Relaxed structures: amorphous Ge44Se39Te17

A learned potential made each cell by melting and quenching, and DFT then relaxed it at 0 K.

A cell of the glass, with its volume free (Ge44Se39Te17), relaxed in r2SCAN+rVV10:
100
Lattice="14.3032 0 0 0 14.3032 0 0 0 14.3032" pbc="T T T"
Se 4.249 5.216 0.055
Ge 2.278 7.691 0.228
Se 9.594 11.793 0.405
Se 4.666 8.517 0.648
Se 11.344 0.805 1.164
Ge 5.293 1.524 1.368
Ge 14.243 12.23 1.418
Ge 1.35 0.039 1.668
Te 1.317 10.043 1.772
Se 9.067 4.041 2.054
Ge 12.983 9.187 2.053
Se 7.777 0.222 2.33
Ge 4.554 10.364 2.304
Ge 9.628 1.768 2.538
Ge 4.951 5.572 2.456
Te 0.067 2.137 2.591
Se 7.08 10.067 2.556
Se 12.346 11.557 2.665
Te 3.688 14.035 2.753
Te 9.972 7.785 3.092
Se 5.565 3.167 3.248
Te 2.435 5.758 3.476
Ge 7.217 7.676 3.544
Se 12.433 4.615 3.802
Ge 10.19 5.258 3.803
Ge 2.071 3.162 4.02
Se 3.925 9.142 4.442
Ge 2.576 11.187 4.617
Ge 8.355 14.043 4.66
Se 10.158 1.321 4.815
Ge 4.126 1.916 4.906
Ge 7.087 10.783 4.876
Te 13.221 8.558 4.965
Se 9.243 11.866 4.968
Se 0.152 13.85 5.279
Ge 4.44 6.201 5.499
Ge 10.488 8.921 5.532
Ge 13.787 5.709 5.647
Ge 5.024 12.055 5.601
Ge 12.256 12.747 5.575
Se 8.883 5.048 5.757
Se 7.467 8.652 5.889
Se 0.795 3.285 6.103
Te 6.381 0.041 6.276
Se 4.589 3.872 6.654
Ge 13.294 10.527 6.718
Ge 10.117 6.787 6.919
Se 1.467 10.732 7.083
Ge 1.035 13.121 7.333
Te 2.719 6.934 7.44
Ge 2.413 4.356 7.55
Se 12.131 5.532 7.577
Se 3.094 14.288 7.646
Se 4.853 10.688 7.699
Ge 12.06 14.151 7.738
Se 12.342 2.233 7.796
Se 9.727 13.991 8.489
Ge 13.908 7.017 8.683
Ge 6.727 8.784 8.754
Se 8.588 10.458 8.947
Ge 4.141 12.561 8.947
Te 12.563 9.309 9.031
Se 7.431 2.624 9.219
Te 8.729 6.709 9.168
Se 13.88 13.29 9.197
Se 1.748 3.295 9.534
Se 6.152 13.427 9.915
Ge 9.483 1.584 9.963
Ge 11.686 2.804 9.996
Ge 9.939 8.925 10.391
Ge 8.808 12.375 10.773
Se 5.524 5.363 10.948
Ge 11.425 5.173 10.987
Ge 1.865 5.295 10.972
Se 13.695 6.178 11.044
Se 11.118 11.702 11.1
Te 2.671 12.27 11.076
Ge 6.293 3.125 11.225
Se 5.845 8.756 11.276
Te 12.822 1 11.583
Se 4.256 1.682 11.656
Ge 4.824 13.56 11.886
Se 2.172 8.455 12.232
Ge 8.029 8.974 12.25
Te 8.824 0.538 12.289
Ge 4.025 9.906 12.823
Ge 8.001 11.377 12.98
Se 1.437 4.044 13.206
Ge 6.317 5.504 13.22
Ge 10.935 1.776 13.303
Se 7.439 3.365 13.274
Ge 11.48 11.149 13.388
Se 13.413 12.581 13.532
Se 1.756 0.359 13.628
Te 11.697 4.306 13.571
Te 12.054 8.691 13.634
Ge 13.958 2.416 13.786
Ge 3.256 2.417 13.926
Te 8.329 6.98 13.914
Te 5.849 12.506 14.069

A cell of the glass, with its volume free (Ge44Se39Te17), relaxed in r2SCAN+rVV10:
100
Lattice="14.1663 0 0 0 14.1663 0 0 0 14.1663" pbc="T T T"
Ge 2.073 14.104 0.019
Ge 5.284 8.157 0.347
Te 7.975 8.878 0.609
Te 4.342 10.866 0.8
Ge 0.586 2.982 0.941
Ge 4.189 3.731 0.88
Ge 8.653 0.968 1.253
Ge 0.797 11.452 1.286
Se 9.291 4.83 1.385
Se 13.653 9.228 1.606
Ge 11.509 10.356 1.71
Te 12.66 12.87 1.669
Ge 6.088 12.618 1.878
Ge 11.252 6.01 2.02
Se 2.008 1.79 2.443
Ge 13.011 4.143 2.37
Ge 9.897 8.283 2.381
Te 8.68 12.5 2.404
Se 11.861 2.135 3.07
Ge 3.491 10.011 3.197
Ge 4.968 3.922 3.275
Te 2.407 7.726 3.341
Se 6.112 6.068 3.534
Se 4.978 13.799 3.623
Se 6.957 2.542 3.665
Te 1.749 11.839 3.804
Se 0.345 4.886 4.02
Ge 0.173 9.37 4.13
Se 5.522 10.016 4.42
Ge 1.236 2.668 4.632
Se 8.881 8.455 4.563
Se 11.782 11.088 4.652
Ge 7.511 4.561 4.756
Se 12.59 7.334 5.102
Ge 11.123 2.669 5.238
Se 9.937 4.884 5.188
Ge 5.478 12.204 5.354
Te 3.659 3.455 5.473
Ge 10.946 9.05 5.536
Se 9.721 0.886 5.839
Ge 2.376 0.361 5.958
Se 13.911 13.721 5.971
Te 7.901 11.976 6.218
Se 0.433 10.079 6.934
Se 6.746 4.754 6.974
Ge 12.642 11.707 7.001
Se 1.812 6.838 7.057
Ge 3.417 9.689 7.092
Se 3.883 12.424 7.084
Te 12.751 3.338 7.182
Ge 13.738 7.811 7.252
Ge 9.1 4.798 7.701
Ge 9.015 2.193 7.761
Se 10.614 9.38 7.84
Ge 13.904 1.047 7.866
Te 5.938 8.533 7.869
Se 2.061 1.463 8.151
Ge 8.763 7.739 8.225
Te 6.647 1.243 8.35
Ge 7.448 12.921 8.559
Ge 12.23 6.356 8.912
Ge 1.497 6.589 9.387
Se 9.617 12.506 9.509
Ge 1.07 12.637 9.474
Se 2.955 9.851 9.588
Se 10.367 1.627 9.73
Se 14.117 4.846 9.788
Se 13.257 14.1 9.846
Ge 4.65 8.261 10.104
Se 6.168 11.751 10.179
Se 6.882 5.501 10.279
Se 13.609 10.799 10.376
Se 9.037 8.604 10.53
Te 3.613 5.937 10.617
Ge 0.631 8.652 10.557
Ge 9.941 3.969 10.758
Ge 8.477 0.598 11.035
Se 12.406 7.679 10.993
Ge 8.329 11.056 11.058
Se 4.597 2.392 11.499
Te 2.504 12.702 11.873
Ge 6.309 3.96 11.993
Ge 7.754 7.12 12.113
Se 5.836 8.982 12.142
Ge 13.503 5.857 12.406
Se 8.379 2.894 12.493
Te 11.88 3.643 12.625
Ge 0.546 11.065 12.711
Se 1.535 8.784 12.76
Ge 12.465 12.584 13.098
Te 10.136 0.03 13.224
Ge 9.965 5.55 13.298
Se 0.2 1.351 13.403
Se 11.021 10.491 13.39
Ge 8.817 11.679 13.625
Ge 4.086 1.607 13.738
Te 6.341 0.093 14.012
Se 5.956 5.118 14.063
Se 11.777 7.111 14.096
Te 2.044 4.937 14.154

A cell of the glass, with its volume free (Ge44Se39Te17), relaxed in r2SCAN+rVV10:
100
Lattice="14.252 0 0 0 14.252 0 0 0 14.252" pbc="T T T"
Ge 5.983 8.906 0.049
Ge 13.578 13.936 0.101
Ge 1.123 5.17 0.239
Se 3.423 4.389 0.263
Ge 2.616 1.873 0.433
Ge 8.196 5.696 0.431
Ge 5.358 13.229 0.575
Te 0.478 7.566 0.947
Se 7.777 14.082 0.866
Ge 10.87 5.914 1.037
Se 13.604 3.91 1.278
Te 10.276 8.489 1.376
Ge 10.83 2.94 1.66
Se 6.281 6.686 1.779
Ge 0.069 1.62 1.87
Te 8.075 3.075 1.971
Te 3.353 9.79 2.006
Ge 11.189 12.94 2.16
Se 7.34 10.675 2.299
Ge 1.523 11.762 2.296
Te 13.29 10.887 2.383
Ge 4.758 3.977 2.461
Se 3.821 1.513 2.692
Te 12.007 0.999 3.414
Ge 0.072 6.517 3.405
Ge 5.322 10.492 3.537
Ge 1.739 2.384 3.659
Ge 7.409 7.213 3.844
Te 2.565 4.977 3.902
Ge 9.75 8.212 3.92
Ge 8.825 10.537 4.199
Se 1.796 13.069 4.253
Ge 8.589 3.81 4.4
Ge 11.899 6.903 4.426
Se 10.199 12.425 4.431
Se 1.06 8.517 4.61
Te 11.122 4.285 4.763
Ge 13.051 9.519 4.848
Se 5.169 12.386 4.963
Se 5.717 8.577 5.061
Ge 13.635 13.132 5.076
Se 6.899 5.293 5.219
Se 8.005 1.65 5.251
Ge 1.727 1.899 6.091
Ge 7.471 10.109 6.244
Ge 2 5.543 6.542
Se 4.05 1.524 6.569
Te 12.64 6.872 6.927
Se 0.275 0.268 7.074
Se 0.616 3.694 7.133
Ge 0.923 7.878 7.069
Te 13.67 11.093 7.062
Ge 5.453 11.244 7.07
Se 8.633 8.321 7.293
Ge 1.896 12.459 7.361
Ge 8.206 1.034 7.551
Se 9.325 5.085 7.629
Se 3.671 9.87 7.748
Se 4.017 5.346 7.818
Se 9.385 11.994 7.793
Te 10.997 1.625 8.065
Ge 4.193 3.063 8.362
Se 5.715 13.117 8.527
Ge 9.461 9.822 8.93
Se 6.548 2.633 9.046
Ge 10.758 4.008 9.175
Ge 7.781 4.696 9.395
Ge 7.776 12.425 9.512
Se 12.846 4.943 9.69
Se 6.411 6.55 9.778
Te 11.551 8.605 9.817
Se 2.891 2.503 10.222
Ge 13.956 10.356 10.248
Te 1.83 12.644 10.228
Ge 3.481 10.316 10.277
Se 12.025 12.751 10.268
Ge 11.06 0.634 10.519
Te 1.498 8.432 10.461
Se 7.701 10.275 10.504
Ge 3.991 0.287 10.622
Te 8.384 0.207 11.14
Se 9.292 3.912 11.066
Ge 12.772 4.513 12.052
Ge 6.294 6.524 12.141
Se 0.863 4.857 12.153
Ge 12.111 2.096 12.337
Se 14.238 1.064 12.433
Ge 11.194 8.989 12.531
Ge 12.169 12.398 12.72
Se 4.367 7.657 12.803
Se 13.398 10.243 12.791
Se 11.381 6.308 12.886
Se 6.094 11.7 12.895
Se 8.016 7.899 13.038
Se 6.758 4.418 13.113
Te 4.709 1.079 13.155
Ge 8.17 12.765 13.263
Se 10.042 11.316 13.497
Se 10.46 1.438 13.877
Te 1.799 12.82 14.199

A cell of the glass, with its volume free (Ge44Se39Te17), relaxed in r2SCAN+rVV10:
100
Lattice="14.3218 0 0 0 14.3218 0 0 0 14.3218" pbc="T T T"
Ge 13.094 1.098 0.073
Se 9.538 5.938 0.732
Se 0.522 10.813 0.729
Ge 6.058 11.658 0.946
Ge 10.557 9.868 1.133
Ge 5.389 0.764 1.268
Se 2.132 7.188 1.27
Ge 12.539 11.483 1.31
Ge 8.837 13.521 1.493
Te 3.783 2.808 1.631
Se 13.088 7.465 1.586
Ge 1.683 4.879 2.029
Ge 10.762 7.568 1.963
Ge 4.488 7.418 2.227
Se 13.705 1.81 2.286
Ge 12.46 3.868 2.309
Te 3.825 10.134 2.391
Te 8.761 10.946 2.69
Te 6.898 4.809 2.835
Te 6.37 13.44 3.048
Se 2.577 13.986 3.343
Te 10.398 2.903 3.549
Ge 13.35 11.996 3.662
Ge 2.488 2.113 3.915
Te 13.87 5.439 3.869
Se 11.561 13.691 4.037
Se 10.086 7.141 4.247
Ge 9.052 4.997 4.265
Se 3.472 6.38 4.362
Se 11.875 10.117 4.592
Ge 5.274 4.929 4.812
Ge 3.04 10.398 4.795
Ge 10.088 11.865 5.096
Te 1.034 8.752 5.293
Ge 2.521 12.773 5.346
Se 4.704 2.651 5.416
Ge 0.837 3.927 5.818
Se 4.983 9.551 5.939
Se 8.276 0.283 6.144
Ge 12.502 0.056 6.319
Ge 8.323 4.586 6.635
Ge 13.268 9.828 6.671
Te 0.321 12.604 6.742
Se 6.242 5.737 6.846
Se 12.39 7.31 6.758
Te 8.527 9.265 6.855
Te 4.563 13.505 6.921
Se 13.13 3.35 7.198
Se 2.164 1.577 7.43
Ge 8.031 2.236 7.528
Se 1.384 5.646 7.624
Ge 5.081 11.073 7.719
Se 11.349 12.565 7.743
Ge 4.071 3.355 7.793
Ge 2.329 8.014 7.776
Ge 10.404 7.804 8.027
Ge 9.434 13.86 8.11
Te 9.756 5.339 8.671
Ge 0.274 2.349 8.755
Ge 13.539 6.214 8.815
Ge 7.295 10.667 8.782
Se 6.052 2.013 8.91
Ge 2.365 13.773 8.92
Se 9.789 1.678 9.086
Se 3.303 10.74 9.277
Se 0.591 8.251 9.64
Ge 13.38 10.247 9.592
Se 8.121 12.694 9.705
Se 13.994 0.314 9.903
Se 4.175 6.966 9.939
Ge 6.451 4.356 10.197
Te 11.02 8.995 10.2
Se 0.967 3.553 10.698
Ge 4.407 9.195 10.74
Se 3.438 0.548 10.918
Se 6.748 9.753 10.917
Ge 7.781 6.656 11.333
Ge 1.274 1.283 11.46
Se 4.649 3.761 11.941
Se 8.304 4.13 11.918
Se 13.33 10.524 12.095
Te 12.161 6.469 12.197
Ge 4.116 6.155 12.275
Ge 6.44 14.015 12.518
Ge 1.184 11.612 12.749
Ge 9.681 7.146 12.973
Te 3.259 9.578 13.029
Se 11.88 2.66 13.131
Ge 1.705 6.85 13.117
Se 6.156 7.083 13.258
Se 9.481 9.5 13.378
Se 0.994 0.554 13.673
Ge 6.501 4.228 13.706
Ge 13.924 8.573 13.674
Se 8.002 12.418 13.665
Se 0.738 4.4 14.031
Se 4.453 13.416 14.103
Te 11.543 13.352 14.067
Te 7.466 1.626 14.222
Ge 12.667 4.712 14.196

A cell of the glass, with its volume free (Ge44Se39Te17), relaxed in r2SCAN+rVV10:
100
Lattice="14.1753 0 0 0 14.1753 0 0 0 14.1753" pbc="T T T"
Se 4.401 0.709 0.051
Ge 5.064 3.261 0.447
Ge 9.268 8.81 1.008
Ge 1.748 10.562 1.121
Se 11.065 3.858 1.33
Ge 8.786 4.598 1.257
Se 7.33 2.736 1.48
Se 1.009 0.42 1.712
Ge 12.259 11.089 1.783
Se 3.788 11.774 1.974
Te 7.367 12.992 1.954
Se 5.388 6.417 2.113
Ge 1.157 4.218 2.194
Ge 3.518 0.084 2.308
Ge 9.354 0.675 2.351
Se 11.369 8.956 2.406
Te 1.485 6.742 2.671
Te 3.401 3.201 3.02
Se 9.181 6.085 3.082
Te 7.566 9.728 3.102
Se 10.805 12.659 3.293
Ge 7.092 7.23 3.519
Te 0.116 11.349 3.577
Ge 6.018 0.47 3.738
Se 13.622 3.489 3.726
Ge 0.08 1.219 3.807
Ge 3.755 5.796 3.834
Ge 12.842 13.413 4.341
Ge 3.146 12.016 4.526
Te 3.729 9.304 4.572
Se 8.378 0.909 4.687
Ge 8.032 3.539 4.701
Ge 14.157 8.11 4.99
Ge 10.326 9.875 5.15
Se 5.565 12.662 5.245
Se 12.527 6.263 5.399
Se 1.644 0.838 5.594
Se 6.445 6.87 5.815
Te 5.518 3.249 5.927
Ge 6.129 9.339 6.192
Ge 10.573 1.838 6.39
Ge 4.084 5.588 6.523
Se 9.459 4.001 6.615
Se 9.516 7.764 6.664
Se 12.534 13.338 6.707
Te 12.701 9.966 6.849
Te 8.912 11.737 6.862
Se 1.361 7.214 6.96
Ge 2.718 9.107 6.971
Ge 11.83 7.589 7.205
Ge 14.13 0.865 7.338
Te 12.802 3.101 7.533
Se 2.252 3.875 7.55
Ge 5.859 13.497 7.617
Te 1.847 11.415 7.731
Se 3.605 0.345 8.016
Ge 8.246 9.383 8.15
Se 4.705 9.031 8.388
Ge 6.471 3.404 8.511
Ge 4.398 11.544 8.543
Se 9.31 1.058 8.559
Ge 4.035 2.592 8.637
Ge 9.636 12.922 9.084
Se 5.501 5.668 9.206
Se 12.428 6.553 9.299
Ge 1.037 4.458 9.731
Te 0.827 0.372 9.789
Ge 11.045 2.731 9.771
Se 8.981 5.268 9.988
Se 9.862 9.288 10.08
Ge 14.066 8.53 10.171
Te 11.887 12.309 10.237
Se 1.852 6.897 10.5
Ge 12.493 0.672 10.572
Se 7.832 12.534 10.63
Se 2.893 3.092 10.948
Te 3.919 12.312 11.036
Ge 4.676 4.689 11.173
Ge 10.763 6.566 11.304
Ge 1.892 10.452 11.613
Ge 8.51 10.461 11.648
Se 12.422 4.471 11.732
Se 6.213 2.933 11.81
Ge 8.253 4.161 11.893
Se 6.556 9.206 12.049
Se 9.427 2.129 12.369
Te 13.28 8.663 12.828
Se 4.503 6.092 12.991
Ge 2.135 6.906 13.003
Ge 5.246 11.011 12.999
Ge 12.436 11.251 13.236
Te 12.673 0.777 13.287
Ge 11.402 3.072 13.3
Te 0.977 12.303 13.35
Se 8.305 5.904 13.52
Se 3.322 9.381 13.493
Ge 1.144 1.702 13.6
Ge 6.418 13.405 13.649
Se 9.562 10.992 13.729
Se 0.557 4.078 14.104

A cell of the glass, with its volume free (Ge44Se39Te17), relaxed in r2SCAN+rVV10:
100
Lattice="14.2817 0 0 0 14.2817 0 0 0 14.2817" pbc="T T T"
Se 13.591 5.834 0.015
Te 9.623 6.587 0.126
Ge 12.176 11.89 0.313
Se 9.718 2.429 0.542
Se 6.01 3.476 0.487
Ge 4.027 2.182 0.608
Ge 10.831 9.66 0.797
Se 1.374 13.133 1.056
Te 2.36 4.166 1.2
Ge 5.952 8.386 1.497
Se 3.625 7.701 1.732
Ge 6.347 10.902 1.727
Se 12.079 13.714 1.929
Ge 9.736 13.412 2.029
Se 4.198 0.616 2.395
Ge 9.951 5.895 2.628
Te 7.755 0.691 2.852
Ge 7.785 4.545 3.111
Ge 1.451 12.073 3.133
Se 12.195 5.243 3.151
Ge 7.166 7.022 3.211
Se 13.917 10.568 3.31
Se 9.375 11.454 3.426
Te 1.039 3.223 3.469
Se 9.303 8.053 3.588
Ge 3.414 8.576 3.877
Se 3.532 10.998 3.898
Ge 2.627 1.246 4.12
Se 5.127 4.45 4.377
Se 11.528 1.676 4.597
Ge 5.883 2.132 4.75
Se 1.099 13.803 4.753
Ge 9.347 0.849 4.874
Se 1.547 7.575 4.938
Ge 11.421 4.043 5.049
Te 5.666 8.057 5.21
Ge 8.912 4.505 5.369
Ge 0.101 9.425 5.364
Ge 9.709 12.756 5.368
Se 12.314 8.452 5.847
Se 11.926 12.383 6.029
Se 3.924 1.408 6.095
Se 13.361 4.062 6.462
Ge 5.375 5.555 6.539
Te 8.055 2.299 6.634
Ge 3.452 12.19 6.744
Se 8.13 5.996 7.059
Se 6.245 13.311 7.133
Te 0.788 11.275 7.156
Ge 8.339 12.252 7.324
Te 8.154 9.693 7.458
Ge 12.8 6.856 7.704
Se 3.891 9.76 7.748
Ge 11.985 2.824 8.185
Te 13.576 0.497 8.36
Te 2.329 6.176 8.37
Ge 11.718 12.876 8.353
Ge 5.999 9.42 8.912
Ge 9.733 5.075 8.974
Ge 0.444 8.089 8.954
Se 9.487 13.478 9.048
Se 3.331 13.448 9.116
Te 10.579 7.69 9.346
Ge 1.948 10.082 9.345
Te 2.039 2.44 9.505
Se 6.155 7.139 9.592
Se 12.304 10.968 9.573
Ge 5.804 13.498 9.604
Te 6.134 2.262 9.7
Se 12.949 4.054 10.199
Ge 3.955 6.642 10.354
Ge 0.987 4.765 10.661
Se 6.318 10.694 10.863
Ge 14.163 1.281 11.002
Se 10.24 1.875 11.023
Ge 2.833 11.875 11.012
Se 8.483 5.237 11.122
Ge 10.354 10.904 11.122
Ge 3.991 2.764 11.18
Se 0.058 7.485 11.258
Ge 8.111 2.939 11.392
Ge 11.961 7.279 11.511
Se 3.1 8.446 11.659
Te 0.43 12.83 11.709
Se 4.186 4.971 12.102
Ge 5.112 9.413 12.562
Se 11.039 13.005 12.628
Se 11.817 9.426 12.697
Se 3.446 1.106 12.848
Ge 11.194 2.974 12.99
Ge 11.543 5.462 13.136
Ge 0.585 3.977 13.322
Se 7.03 14.124 13.35
Se 6.271 7.57 13.508
Ge 7.673 2.123 13.667
Ge 0.36 11.307 13.968
Ge 9.04 12.941 14.007
Te 13.296 1.915 14.074
Te 8.353 10.438 14.06
Te 4.457 11.317 14.127
